Relaxed point defects in MgInCrS4 (Imma)

Each is one defect in a periodic cell, named by the atoms that it adds and removes. Nearby atoms may have rearranged, and its site needn't be the most stable one. Unless it was free, the lattice is the bulk crystal's, which may come from another functional.

One Cr vacancy (Cr11In12Mg12S48, net moment 4 μB), relaxed in r2SCAN:
83
Lattice="7.3347 7.4503 0 14.6693 7.4503 -10.5841 -14.6693 0 -10.5841" pbc="T T T"
S 1.825 9.309 -20.932
S 3.892 11.052 -18.562
S 0.22 7.926 -17.99
Mg 7.359 13.011 -17.175
S 1.444 8.923 -16.586
S 5.299 9.28 -16.106
In 3.804 11.32 -16.05
In 3.562 7.353 -16.022
S -5.446 5.501 -15.701
S -1.839 5.674 -15.653
S 12.775 13.03 -15.659
S 9.217 12.918 -15.647
Mg -0.019 9.258 -14.598
Mg 7.269 9.293 -14.588
S -3.676 3.886 -13.355
Cr -5.481 5.53 -13.267
S -3.67 7.195 -13.262
S 3.621 7.244 -13.341
S -7.328 3.905 -13.232
Cr -1.822 5.558 -13.246
Cr 1.844 5.561 -13.223
S 0.008 7.207 -13.21
S 7.318 7.25 -13.198
S 7.336 11.362 -13.223
S 11.023 11.371 -13.22
Cr 12.83 13.047 -13.233
Cr 16.491 13.058 -13.188
S 14.664 11.412 -13.138
Mg -11.053 1.856 -11.922
Mg 3.667 9.283 -11.933
Mg 11.075 9.312 -11.82
S -5.529 5.565 -10.819
S -1.747 5.56 -10.842
S 1.803 5.586 -10.792
S 5.559 5.578 -10.826
S 16.476 13.067 -10.761
In -7.331 3.718 -10.598
In 0.015 7.446 -10.592
In 7.317 7.439 -10.573
In 7.366 11.156 -10.596
S -9.117 1.861 -10.399
S 1.793 9.314 -10.378
S 5.546 9.319 -10.381
S 9.132 9.3 -10.357
In 14.744 11.168 -10.444
S 12.965 9.243 -10.254
Mg -3.611 5.485 -9.33
Mg 3.718 5.581 -9.26
Mg 18.414 13.127 -9.286
Cr -9.228 1.844 -7.981
S -7.317 3.492 -7.96
S -0.012 3.522 -7.971
S -3.347 7.497 -7.984
S 0.027 7.693 -7.966
S 7.332 7.71 -7.964
Cr -5.495 1.859 -7.937
S -3.671 3.491 -7.897
S 3.673 7.659 -7.902
S 11.038 7.693 -7.86
Cr 5.493 9.318 -7.944
Cr 9.159 9.329 -7.929
S 10.944 10.966 -7.893
S 14.372 11.217 -7.942
Cr 12.842 9.431 -7.812
Mg -0.035 5.601 -6.626
Mg 7.26 5.692 -6.577
S -5.481 1.849 -5.504
S -1.888 1.841 -5.504
S 9.169 9.318 -5.493
S 12.683 9.402 -5.407
In -3.638 3.676 -5.257
In 3.585 3.771 -5.257
In 3.632 7.453 -5.269
In 10.956 7.484 -5.27
S 1.83 5.611 -5.047
S 5.4 5.607 -5.036
Mg -0.024 1.941 -3.954
S 7.359 7.212 -2.747
S 3.656 3.978 -2.625
Cr 5.498 5.597 -2.637
S 3.675 7.254 -2.635
S 5.668 5.67 -0.189
In 7.487 7.558 -0.232
